Relaxed structures: Cs2K2BeAs2

In Cs2K2BeAs2, every As atom was replaced by Sb or Bi. Each began in the structure of Cs2K2BeAs2, and the atoms and the lattice relaxed within its symmetry.

Cs2K2BeAs2 (R-3m), relaxed in r2SCAN (VASP):
{"group": "R-3m", "cell": {"a": 5.815, "c": 28.177}, "sites": [["As", "6c", 0, 0, 0.0735], ["Be", "3a", 0, 0, 0], ["Cs", "6c", 0, 0, 0.2074], ["K", "6c", 0, 0, 0.3707]]}

Cs2K2BeAs2 (R-3m), relaxed in PBEsol (VASP):
{"group": "R-3m", "cell": {"a": 5.746, "c": 27.771}, "sites": [["As", "6c", 0, 0, 0.0748], ["Be", "3a", 0, 0, 0], ["Cs", "6c", 0, 0, 0.2075], ["K", "6c", 0, 0, 0.3715]]}

Cs2K2BeAs2 (R-3m), relaxed in r2SCAN+D3(BJ) (VASP):
{"group": "R-3m", "cell": {"a": 5.757, "c": 28.004}, "sites": [["As", "6c", 0, 0, 0.0737], ["Be", "3a", 0, 0, 0], ["Cs", "6c", 0, 0, 0.207], ["K", "6c", 0, 0, 0.3701]]}

Cs2K2BeSb2 (R-3m), relaxed in PBEsol (VASP):
{"group": "R-3m", "cell": {"a": 6.012, "c": 29.76}, "sites": [["Be", "3a", 0, 0, 0], ["Cs", "6c", 0, 0, 0.2065], ["K", "6c", 0, 0, 0.3703], ["Sb", "6c", 0, 0, 0.0764]]}

Cs2K2BeBi2 (R-3m), relaxed in PBEsol (VASP):
{"group": "R-3m", "cell": {"a": 6.098, "c": 30.233}, "sites": [["Be", "3a", 0, 0, 0], ["Bi", "6c", 0, 0, 0.0773], ["Cs", "6c", 0, 0, 0.2067], ["K", "6c", 0, 0, 0.3691]]}

Cs2K2BeBi2 (R-3m), relaxed in r2SCAN+D3(BJ) (VASP):
{"group": "R-3m", "cell": {"a": 6.106, "c": 30.486}, "sites": [["Be", "3a", 0, 0, 0], ["Bi", "6c", 0, 0, 0.0763], ["Cs", "6c", 0, 0, 0.2059], ["K", "6c", 0, 0, 0.3677]]}

Cs2K2BeSb2 (R-3m), held on the lattice of Cs2K2BeAs2, relaxed in r2SCAN (VASP):
{"group": "R-3m", "cell": {"a": 5.815, "c": 28.177}, "sites": [["Be", "3a", 0, 0, 0], ["Cs", "6c", 0, 0, 0.2057], ["K", "6c", 0, 0, 0.366], ["Sb", "6c", 0, 0, 0.0782]]}

Cs2K2BeSb2 (R-3m), held on the lattice of Cs2K2BeAs2, relaxed in PBEsol (VASP):
{"group": "R-3m", "cell": {"a": 5.746, "c": 27.772}, "sites": [["Be", "3a", 0, 0, 0], ["Cs", "6c", 0, 0, 0.2062], ["K", "6c", 0, 0, 0.3669], ["Sb", "6c", 0, 0, 0.0794]]}
